Relaxed structures from a DFT study of the etch step (*Si)SiI3 + I(g) → *Si• + SiI4(g) (I• breaking the last Si-Si back bond; once the site has reacted with 2 HI) on Si(100)-(2×1), with one H on each dimer atom

They can include metastable forms and reference structures, such as a clean host or a free molecule. Learned potentials proposed many of the starting structures, and made any amorphous part.

A slab (H23ISi56), relaxed in r2SCAN+rVV10 with the first 32 atoms held:
80
Lattice="10.8715 0 0 0 10.8715 0 0 0 25" pbc="T T F"
H 0.806 0.806 6.005
H 6.239 0.804 6
H 1.912 1.912 6.005
H 7.35 1.914 6
H 3.524 3.524 6.005
H 8.957 3.522 6
H 4.63 4.63 6.005
H 10.068 4.632 6
H 0.804 6.239 6
H 6.242 6.242 6.005
H 7.348 7.348 6.005
H 1.914 7.35 6
H 3.522 8.957 6
H 8.959 8.959 6.005
H 4.632 10.068 6
H 10.066 10.066 6.005
Si 0 0 6.928
Si 5.436 0 6.928
Si 2.718 2.718 6.928
Si 8.154 2.718 6.928
Si 0 5.436 6.928
Si 5.436 5.436 6.928
Si 2.718 8.154 6.928
Si 8.154 8.154 6.928
Si 4.077 1.359 8.287
Si 9.513 1.359 8.287
Si 1.359 4.077 8.287
Si 6.795 4.077 8.287
Si 4.077 6.795 8.287
Si 9.513 6.795 8.287
Si 1.359 9.513 8.287
Si 6.795 9.513 8.287
Si 8.132 0.022 9.645
Si 5.46 2.693 9.642
Si 10.848 2.742 9.644
Si 8.176 5.413 9.641
Si 2.694 5.46 9.643
Si 0.022 8.13 9.643
Si 5.412 8.178 9.644
Si 2.74 10.849 9.642
Si 1.357 1.355 10.917
Si 4.078 4.076 10.914
Si 6.797 6.795 10.916
Si 9.513 9.513 10.919
Si 6.795 1.359 11.086
Si 9.509 4.076 11.082
Si 1.358 6.797 11.083
Si 4.076 9.515 11.084
Si 2.722 2.715 12.229
Si 5.44 5.431 12.229
Si 8.155 8.151 12.235
Si 0.002 10.87 12.237
Si 8.156 2.716 12.488
Si 10.864 5.44 12.48
Si 2.712 8.16 12.484
Si 5.437 10.87 12.486
Si 9.592 1.28 13.728
Si 4 1.431 13.727
Si 1.421 3.993 13.71
Si 6.72 4.153 13.727
Si 4.161 6.732 13.711
Si 9.436 6.871 13.733
Si 6.872 9.432 13.727
Si 1.28 9.589 13.736
Si 4.93 3.221 14.944
Si 3.226 4.927 14.893
Si 8.659 10.364 14.947
Si 2.211 0.509 14.952
Si 0.507 2.212 14.95
Si 7.646 5.941 14.951
Si 5.944 7.645 14.952
Si 10.363 8.661 14.955
H 2.592 0.134 16.345
H 0.128 2.6 16.34
H 8.02 5.56 16.345
H 5.55 8.023 16.34
H 10.735 8.285 16.35
H 8.278 10.746 16.339
H 5.277 2.874 16.352
I 2.544 5.603 17.181

A slab (H24I2Si56), relaxed in r2SCAN+rVV10 with the first 32 atoms held:
82
Lattice="10.8715 0 0 0 10.8715 0 0 0 25" pbc="T T F"
H 0.806 0.806 6.005
H 6.239 0.804 6
H 1.912 1.912 6.005
H 7.35 1.914 6
H 3.524 3.524 6.005
H 8.957 3.522 6
H 4.63 4.63 6.005
H 10.068 4.632 6
H 0.804 6.239 6
H 6.242 6.242 6.005
H 7.348 7.348 6.005
H 1.914 7.35 6
H 3.522 8.957 6
H 8.959 8.959 6.005
H 4.632 10.068 6
H 10.066 10.066 6.005
Si 0 0 6.928
Si 5.436 0 6.928
Si 2.718 2.718 6.928
Si 8.154 2.718 6.928
Si 0 5.436 6.928
Si 5.436 5.436 6.928
Si 2.718 8.154 6.928
Si 8.154 8.154 6.928
Si 4.077 1.359 8.287
Si 9.513 1.359 8.287
Si 1.359 4.077 8.287
Si 6.795 4.077 8.287
Si 4.077 6.795 8.287
Si 9.513 6.795 8.287
Si 1.359 9.513 8.287
Si 6.795 9.513 8.287
Si 8.133 0.018 9.636
Si 0.004 2.736 9.633
Si 5.452 2.694 9.644
Si 8.165 5.424 9.637
Si 0.029 8.126 9.647
Si 5.405 8.167 9.641
Si 2.694 5.461 9.651
Si 2.73 10.861 9.659
Si 4.072 4.077 10.928
Si 6.771 6.785 10.934
Si 9.519 9.514 10.911
Si 1.381 1.398 10.968
Si 9.552 4.102 11.022
Si 6.788 1.347 11.066
Si 1.369 6.799 11.103
Si 4.04 9.471 11.073
Si 8.138 8.161 12.216
Si 0.021 10.861 12.227
Si 2.732 2.786 12.328
Si 5.43 5.397 12.269
Si 8.231 2.719 12.367
Si 5.396 10.829 12.426
Si 10.854 5.46 12.484
Si 2.708 8.128 12.555
Si 6.868 4.129 13.624
Si 9.594 1.305 13.657
Si 4.004 1.368 13.706
Si 9.427 6.91 13.72
Si 6.819 9.426 13.682
Si 1.372 4.063 13.823
Si 4.178 6.663 13.811
Si 1.253 9.593 13.781
Si 5.345 2.891 14.848
Si 7.681 5.923 14.93
Si 10.227 8.77 14.931
Si 8.554 10.458 14.855
Si 2.193 0.522 14.979
Si 0.462 2.207 14.965
H 4.386 4.042 15.007
Si 5.98 7.627 14.967
Si 2.801 5.338 15.273
H 5.81 2.477 16.198
H 8.178 10.851 16.245
H 10.867 2.526 16.343
H 8.067 5.515 16.312
H 2.572 0.155 16.373
H 5.641 8.017 16.366
H 10.346 8.494 16.383
I 2.072 7.374 16.555
I 2.949 3.921 17.386

A slab (H24I2Si56), relaxed in r2SCAN+rVV10 with the first 32 atoms held:
82
Lattice="10.8715 0 0 0 10.8715 0 0 0 25" pbc="T T F"
H 0.806 0.806 6.005
H 6.239 0.804 6
H 1.912 1.912 6.005
H 7.35 1.914 6
H 3.524 3.524 6.005
H 8.957 3.522 6
H 4.63 4.63 6.005
H 10.068 4.632 6
H 0.804 6.239 6
H 6.242 6.242 6.005
H 7.348 7.348 6.005
H 1.914 7.35 6
H 3.522 8.957 6
H 8.959 8.959 6.005
H 4.632 10.068 6
H 10.066 10.066 6.005
Si 0 0 6.928
Si 5.436 0 6.928
Si 2.718 2.718 6.928
Si 8.154 2.718 6.928
Si 0 5.436 6.928
Si 5.436 5.436 6.928
Si 2.718 8.154 6.928
Si 8.154 8.154 6.928
Si 4.077 1.359 8.287
Si 9.513 1.359 8.287
Si 1.359 4.077 8.287
Si 6.795 4.077 8.287
Si 4.077 6.795 8.287
Si 9.513 6.795 8.287
Si 1.359 9.513 8.287
Si 6.795 9.513 8.287
Si 8.128 0.026 9.647
Si 0.007 2.737 9.642
Si 5.46 2.694 9.644
Si 8.163 5.422 9.636
Si 0.021 8.132 9.645
Si 5.418 8.147 9.642
Si 2.731 10.861 9.634
Si 2.691 5.463 9.653
Si 4.078 4.077 10.927
Si 9.51 9.514 10.92
Si 1.398 1.382 10.958
Si 9.544 4.107 11.025
Si 6.769 6.754 10.959
Si 4.048 9.483 11.024
Si 6.79 1.365 11.088
Si 1.352 6.802 11.096
Si 0.014 0.011 12.224
Si 8.142 8.138 12.225
Si 2.771 2.751 12.313
Si 5.4 5.384 12.318
Si 8.201 2.783 12.405
Si 5.372 10.824 12.404
Si 10.843 5.462 12.49
Si 2.691 8.184 12.488
Si 9.597 1.337 13.65
Si 4.017 1.357 13.746
Si 1.384 4.009 13.743
Si 6.796 4.136 13.749
Si 4.139 6.775 13.747
Si 6.816 9.428 13.653
Si 9.417 6.905 13.763
Si 1.249 9.609 13.761
H 6.879 1.273 14.275
Si 5.896 2.257 14.829
Si 8.556 10.469 14.813
Si 10.23 8.797 14.923
Si 2.195 0.512 14.985
Si 0.482 2.208 14.963
Si 7.641 5.959 14.986
Si 5.944 7.671 14.966
Si 2.779 5.371 15.053
H 8.183 10.846 16.209
H 6.09 2.06 16.286
H 0.07 2.592 16.345
H 5.561 8.085 16.347
H 2.56 0.134 16.381
H 8.018 5.598 16.384
H 10.38 8.657 16.393
I 1.406 6.675 16.619
I 4.075 4.126 16.758

A slab (H25I3Si56), relaxed in r2SCAN+rVV10 with the first 32 atoms held:
84
Lattice="10.8715 0 0 0 10.8715 0 0 0 25" pbc="T T F"
H 0.806 0.806 6.005
H 6.239 0.804 6
H 1.912 1.912 6.005
H 7.35 1.914 6
H 3.524 3.524 6.005
H 8.957 3.522 6
H 4.63 4.63 6.005
H 10.068 4.632 6
H 0.804 6.239 6
H 6.242 6.242 6.005
H 7.348 7.348 6.005
H 1.914 7.35 6
H 3.522 8.957 6
H 8.959 8.959 6.005
H 4.632 10.068 6
H 10.066 10.066 6.005
Si 0 0 6.928
Si 5.436 0 6.928
Si 2.718 2.718 6.928
Si 8.154 2.718 6.928
Si 0 5.436 6.928
Si 5.436 5.436 6.928
Si 2.718 8.154 6.928
Si 8.154 8.154 6.928
Si 4.077 1.359 8.287
Si 9.513 1.359 8.287
Si 1.359 4.077 8.287
Si 6.795 4.077 8.287
Si 4.077 6.795 8.287
Si 9.513 6.795 8.287
Si 1.359 9.513 8.287
Si 6.795 9.513 8.287
Si 8.129 0.02 9.634
Si 5.439 2.698 9.646
Si 8.194 5.408 9.639
Si 2.683 5.452 9.648
Si 0.026 8.106 9.636
Si 5.415 8.173 9.635
Si 2.724 0.023 9.657
Si 0.004 2.739 9.654
Si 4.048 4.072 10.938
Si 6.811 6.788 10.9
Si 9.519 9.497 10.884
Si 1.389 1.426 11.011
Si 4.063 9.528 11.035
Si 6.789 1.364 11.059
Si 9.554 4.082 11.078
Si 1.334 6.757 11.1
Si 5.449 5.416 12.19
Si 8.166 8.145 12.216
Si 0.005 10.843 12.195
Si 8.188 2.718 12.419
Si 2.747 2.806 12.427
Si 2.695 8.171 12.403
Si 5.419 10.87 12.437
Si 10.852 5.422 12.584
Si 9.534 1.209 13.643
Si 6.769 4.136 13.648
Si 4.148 6.762 13.579
Si 6.838 9.426 13.654
Si 1.262 9.544 13.687
Si 4.038 1.385 13.776
Si 9.393 6.876 13.776
Si 1.31 3.961 13.989
H 3.317 5.752 14.287
Si 2.222 0.402 14.932
Si 0.422 1.988 14.95
Si 7.534 5.973 14.906
Si 5.871 7.675 14.863
Si 10.328 8.685 14.946
Si 8.596 10.347 14.899
Si 5.339 2.901 15.01
H 4.454 3.953 15.573
H 6.078 2.258 16.133
H 5.541 8.104 16.25
H 10.835 2.164 16.35
Si 1.697 4.769 16.274
H 7.679 5.621 16.342
H 2.557 10.834 16.316
H 8.219 10.773 16.279
H 10.692 8.376 16.355
I 2.727 6.913 16.966
I 10.275 5.031 17.136
I 2.689 3.069 17.797

A slab (H25I3Si56), relaxed in r2SCAN+rVV10 with the first 32 atoms held:
84
Lattice="10.8715 0 0 0 10.8715 0 0 0 27.5" pbc="T T F"
H 0.806 0.806 6.005
H 6.239 0.804 6
H 1.912 1.912 6.005
H 7.35 1.914 6
H 3.524 3.524 6.005
H 8.957 3.522 6
H 4.63 4.63 6.005
H 10.068 4.632 6
H 0.804 6.239 6
H 6.242 6.242 6.005
H 7.348 7.348 6.005
H 1.914 7.35 6
H 3.522 8.957 6
H 8.959 8.959 6.005
H 4.632 10.068 6
H 10.066 10.066 6.005
Si 0 0 6.928
Si 5.436 0 6.928
Si 2.718 2.718 6.928
Si 8.154 2.718 6.928
Si 0 5.436 6.928
Si 5.436 5.436 6.928
Si 2.718 8.154 6.928
Si 8.154 8.154 6.928
Si 4.077 1.359 8.287
Si 9.513 1.359 8.287
Si 1.359 4.077 8.287
Si 6.795 4.077 8.287
Si 4.077 6.795 8.287
Si 9.513 6.795 8.287
Si 1.359 9.513 8.287
Si 6.795 9.513 8.287
Si 8.13 0.019 9.634
Si 5.44 2.697 9.644
Si 8.193 5.409 9.638
Si 2.684 5.451 9.647
Si 0.026 8.105 9.636
Si 5.416 8.174 9.634
Si 2.723 0.023 9.657
Si 0.004 2.74 9.654
Si 4.05 4.072 10.938
Si 6.811 6.789 10.899
Si 9.519 9.496 10.884
Si 1.389 1.425 11.011
Si 4.065 9.529 11.034
Si 6.79 1.364 11.059
Si 9.553 4.082 11.076
Si 1.334 6.758 11.099
Si 5.451 5.415 12.19
Si 8.166 8.144 12.216
Si 0.006 10.843 12.196
Si 8.187 2.718 12.418
Si 2.749 2.807 12.425
Si 2.696 8.17 12.402
Si 5.42 10.87 12.435
Si 10.851 5.422 12.581
Si 9.534 1.207 13.642
Si 6.769 4.135 13.649
Si 4.149 6.763 13.577
Si 6.838 9.426 13.655
Si 1.264 9.544 13.688
Si 4.039 1.384 13.775
Si 9.393 6.876 13.776
Si 1.309 3.962 13.987
H 3.318 5.751 14.283
Si 2.223 0.403 14.932
Si 0.422 1.988 14.947
Si 7.534 5.973 14.907
Si 5.871 7.675 14.865
Si 10.328 8.686 14.946
Si 8.595 10.347 14.9
Si 5.339 2.902 15.011
H 4.455 3.956 15.572
H 6.075 2.261 16.137
H 10.836 2.164 16.348
Si 1.694 4.768 16.269
H 7.677 5.626 16.344
H 5.539 8.103 16.251
H 2.557 10.837 16.317
H 8.22 10.775 16.28
H 10.69 8.379 16.356
I 2.72 6.914 16.958
I 10.271 5.034 17.13
I 2.688 3.073 17.795

A slab (H25I4Si56, net moment 1 μB), relaxed in r2SCAN+rVV10 with the first 32 atoms held:
85
Lattice="10.8715 0 0 0 10.8715 0 0 0 27.5" pbc="T T F"
H 0.806 0.806 6.005
H 6.239 0.804 6
H 1.912 1.912 6.005
H 7.35 1.914 6
H 3.524 3.524 6.005
H 8.957 3.522 6
H 4.63 4.63 6.005
H 10.068 4.632 6
H 0.804 6.239 6
H 6.242 6.242 6.005
H 7.348 7.348 6.005
H 1.914 7.35 6
H 3.522 8.957 6
H 8.959 8.959 6.005
H 4.632 10.068 6
H 10.066 10.066 6.005
Si 0 0 6.928
Si 5.436 0 6.928
Si 2.718 2.718 6.928
Si 8.154 2.718 6.928
Si 0 5.436 6.928
Si 5.436 5.436 6.928
Si 2.718 8.154 6.928
Si 8.154 8.154 6.928
Si 4.077 1.359 8.287
Si 9.513 1.359 8.287
Si 1.359 4.077 8.287
Si 6.795 4.077 8.287
Si 4.077 6.795 8.287
Si 9.513 6.795 8.287
Si 1.359 9.513 8.287
Si 6.795 9.513 8.287
Si 8.124 0.021 9.633
Si 5.435 2.694 9.641
Si 2.681 5.449 9.647
Si 8.187 5.424 9.646
Si 0.024 8.099 9.628
Si 5.424 8.172 9.641
Si 2.738 0.017 9.66
Si 0.001 2.743 9.654
Si 4.043 4.061 10.933
Si 6.815 6.804 10.931
Si 9.502 9.476 10.867
Si 1.395 1.428 10.998
Si 4.091 9.535 11.048
Si 6.783 1.364 11.059
Si 9.555 4.098 11.075
Si 1.326 6.754 11.095
Si 0.013 10.807 12.144
Si 5.447 5.397 12.183
Si 8.174 8.168 12.266
Si 8.171 2.732 12.402
Si 2.74 2.8 12.428
Si 2.702 8.166 12.373
Si 5.441 0.011 12.479
Si 10.845 5.427 12.6
Si 9.572 1.223 13.527
Si 4.128 6.741 13.542
Si 1.28 9.547 13.647
Si 6.768 4.141 13.662
Si 6.868 9.452 13.737
Si 4.033 1.396 13.793
Si 9.396 6.884 13.818
Si 1.294 3.943 13.993
H 3.278 5.755 14.264
Si 5.822 7.662 14.84
Si 2.211 0.395 14.923
Si 0.391 1.957 14.935
Si 7.515 5.983 14.932
Si 5.337 2.91 15.03
Si 10.43 8.659 14.978
Si 8.516 10.054 15.36
H 4.463 3.964 15.607
H 8.571 0.576 15.877
H 6.08 2.25 16.14
H 5.389 8.08 16.192
H 10.751 2.13 16.318
Si 1.696 4.703 16.294
H 0.066 8.281 16.321
H 2.525 10.787 16.298
H 7.646 5.608 16.362
I 2.826 6.769 17.034
I 10.276 5.035 17.129
I 7.929 9.008 17.619
I 2.634 2.937 17.772

A slab (H25I4Si56, net moment 1 μB), relaxed in r2SCAN+rVV10 with the first 32 atoms held:
85
Lattice="10.8715 0 0 0 10.8715 0 0 0 27.5" pbc="T T F"
H 0.806 0.806 6.005
H 6.239 0.804 6
H 1.912 1.912 6.005
H 7.35 1.914 6
H 3.524 3.524 6.005
H 8.957 3.522 6
H 4.63 4.63 6.005
H 10.068 4.632 6
H 0.804 6.239 6
H 6.242 6.242 6.005
H 7.348 7.348 6.005
H 1.914 7.35 6
H 3.522 8.957 6
H 8.959 8.959 6.005
H 4.632 10.068 6
H 10.066 10.066 6.005
Si 0 0 6.928
Si 5.436 0 6.928
Si 2.718 2.718 6.928
Si 8.154 2.718 6.928
Si 0 5.436 6.928
Si 5.436 5.436 6.928
Si 2.718 8.154 6.928
Si 8.154 8.154 6.928
Si 4.077 1.359 8.287
Si 9.513 1.359 8.287
Si 1.359 4.077 8.287
Si 6.795 4.077 8.287
Si 4.077 6.795 8.287
Si 9.513 6.795 8.287
Si 1.359 9.513 8.287
Si 6.795 9.513 8.287
Si 8.13 0.02 9.635
Si 5.439 2.698 9.646
Si 8.193 5.408 9.638
Si 2.683 5.453 9.647
Si 0.026 8.107 9.637
Si 5.414 8.173 9.635
Si 2.724 0.021 9.657
Si 0.005 2.738 9.653
Si 4.047 4.073 10.938
Si 6.809 6.789 10.899
Si 9.52 9.498 10.886
Si 1.388 1.423 11.009
Si 4.063 9.527 11.037
Si 6.79 1.363 11.06
Si 9.552 4.081 11.074
Si 1.336 6.759 11.101
Si 5.452 5.412 12.191
Si 8.164 8.145 12.214
Si 0.008 10.843 12.201
Si 8.19 2.715 12.418
Si 2.747 2.803 12.422
Si 2.694 8.174 12.41
Si 5.418 10.869 12.438
Si 10.849 5.424 12.576
Si 9.535 1.208 13.647
Si 6.772 4.132 13.647
Si 4.156 6.765 13.58
Si 6.842 9.429 13.655
Si 1.264 9.548 13.698
Si 4.035 1.385 13.776
Si 9.394 6.878 13.769
Si 1.299 3.953 13.972
H 3.332 5.753 14.296
Si 2.226 0.406 14.947
Si 7.545 5.965 14.905
Si 5.886 7.673 14.866
Si 10.328 8.68 14.948
Si 8.599 10.345 14.907
Si 0.421 1.988 14.959
Si 5.338 2.901 15.007
H 4.451 3.958 15.557
H 6.07 2.264 16.137
Si 1.689 4.76 16.255
H 7.697 5.608 16.338
H 5.558 8.1 16.255
H 2.57 10.848 16.33
H 8.219 10.77 16.285
H 10.828 2.189 16.354
H 10.681 8.361 16.355
I 2.735 6.978 16.885
I 10.31 5.093 17.175
I 2.705 3.106 17.797
I 1.477 9.004 18.984

A slab (H25I4Si56, net moment 1 μB), relaxed in r2SCAN+rVV10 with the first 32 atoms held:
85
Lattice="10.8715 0 0 0 10.8715 0 0 0 27.5" pbc="T T F"
H 0.806 0.806 6.005
H 6.239 0.804 6
H 1.912 1.912 6.005
H 7.35 1.914 6
H 3.524 3.524 6.005
H 8.957 3.522 6
H 4.63 4.63 6.005
H 10.068 4.632 6
H 0.804 6.239 6
H 6.242 6.242 6.005
H 7.348 7.348 6.005
H 1.914 7.35 6
H 3.522 8.957 6
H 8.959 8.959 6.005
H 4.632 10.068 6
H 10.066 10.066 6.005
Si 0 0 6.928
Si 5.436 0 6.928
Si 2.718 2.718 6.928
Si 8.154 2.718 6.928
Si 0 5.436 6.928
Si 5.436 5.436 6.928
Si 2.718 8.154 6.928
Si 8.154 8.154 6.928
Si 4.077 1.359 8.287
Si 9.513 1.359 8.287
Si 1.359 4.077 8.287
Si 6.795 4.077 8.287
Si 4.077 6.795 8.287
Si 9.513 6.795 8.287
Si 1.359 9.513 8.287
Si 6.795 9.513 8.287
Si 8.129 0.02 9.635
Si 5.439 2.699 9.645
Si 8.196 5.407 9.638
Si 2.682 5.453 9.648
Si 0.027 8.105 9.636
Si 5.417 8.174 9.637
Si 2.721 0.023 9.655
Si 0.003 2.738 9.655
Si 4.047 4.073 10.937
Si 6.813 6.784 10.901
Si 9.522 9.497 10.884
Si 1.39 1.427 11.011
Si 4.06 9.528 11.032
Si 6.789 1.365 11.059
Si 9.552 4.081 11.079
Si 1.332 6.756 11.102
Si 5.447 5.417 12.191
Si 8.168 8.15 12.217
Si 0 10.85 12.198
Si 5.412 0 12.43
Si 8.184 2.72 12.421
Si 2.745 2.809 12.425
Si 2.694 8.169 12.402
Si 10.858 5.414 12.588
Si 9.531 1.214 13.648
Si 4.145 6.762 13.58
Si 6.827 9.426 13.644
Si 6.76 4.133 13.65
Si 1.27 9.551 13.687
Si 4.032 1.384 13.769
Si 9.383 6.853 13.777
Si 1.312 3.953 13.996
H 3.31 5.746 14.274
Si 2.225 0.406 14.942
Si 7.521 5.969 14.912
Si 5.865 7.679 14.864
Si 10.306 8.7 14.901
Si 8.571 10.358 14.894
Si 0.417 1.985 14.964
Si 5.332 2.894 15.012
H 4.448 3.945 15.58
H 6.076 2.247 16.129
H 5.54 8.118 16.249
Si 1.711 4.752 16.28
H 7.678 5.618 16.346
H 2.596 10.822 16.308
H 8.184 10.766 16.272
H 10.82 2.174 16.357
H 10.682 8.409 16.372
I 2.766 6.873 16.969
I 10.287 5.062 17.12
I 2.66 3.021 17.789
I 10.851 9.731 18.183

A slab (H25I4Si56, net moment 1 μB), relaxed in r2SCAN+rVV10 with the first 32 atoms held:
85
Lattice="10.8715 0 0 0 10.8715 0 0 0 27.5" pbc="T T F"
H 0.806 0.806 6.005
H 6.239 0.804 6
H 1.912 1.912 6.005
H 7.35 1.914 6
H 3.524 3.524 6.005
H 8.957 3.522 6
H 4.63 4.63 6.005
H 10.068 4.632 6
H 0.804 6.239 6
H 6.242 6.242 6.005
H 7.348 7.348 6.005
H 1.914 7.35 6
H 3.522 8.957 6
H 8.959 8.959 6.005
H 4.632 10.068 6
H 10.066 10.066 6.005
Si 0 0 6.928
Si 5.436 0 6.928
Si 2.718 2.718 6.928
Si 8.154 2.718 6.928
Si 0 5.436 6.928
Si 5.436 5.436 6.928
Si 2.718 8.154 6.928
Si 8.154 8.154 6.928
Si 4.077 1.359 8.287
Si 9.513 1.359 8.287
Si 1.359 4.077 8.287
Si 6.795 4.077 8.287
Si 4.077 6.795 8.287
Si 9.513 6.795 8.287
Si 1.359 9.513 8.287
Si 6.795 9.513 8.287
Si 8.13 0.02 9.635
Si 5.441 2.697 9.647
Si 8.193 5.409 9.637
Si 2.684 5.453 9.647
Si 0.025 8.109 9.639
Si 5.415 8.171 9.634
Si 2.723 0.022 9.658
Si 0.002 2.739 9.654
Si 4.053 4.076 10.936
Si 6.811 6.789 10.899
Si 9.519 9.501 10.89
Si 1.386 1.427 11.011
Si 4.059 9.521 11.033
Si 6.792 1.362 11.061
Si 9.548 4.081 11.075
Si 1.336 6.76 11.099
Si 5.455 5.414 12.193
Si 8.162 8.148 12.216
Si 0.008 10.847 12.207
Si 8.187 2.719 12.427
Si 2.749 2.81 12.418
Si 2.695 8.166 12.414
Si 5.419 10.86 12.427
Si 10.845 5.427 12.572
Si 4.156 6.757 13.585
Si 9.537 1.215 13.658
Si 6.768 4.134 13.659
Si 6.83 9.422 13.659
Si 1.26 9.541 13.701
Si 4.041 1.379 13.752
Si 9.389 6.877 13.768
Si 1.303 3.969 13.974
H 3.335 5.735 14.288
Si 2.235 0.406 14.926
Si 7.543 5.97 14.911
Si 5.874 7.667 14.879
Si 10.312 8.687 14.947
Si 8.586 10.35 14.901
Si 0.44 1.995 14.956
Si 5.328 2.887 15.001
H 4.4 3.919 15.524
H 6.038 2.232 16.132
Si 1.651 4.869 16.23
H 7.713 5.637 16.345
H 5.536 8.086 16.266
H 8.212 10.767 16.283
H 2.578 10.867 16.319
H 0.018 2.174 16.37
H 10.645 8.379 16.363
I 2.608 7.045 16.866
I 10.259 4.993 17.184
I 2.746 3.228 17.834
I 5.546 4.635 18.686
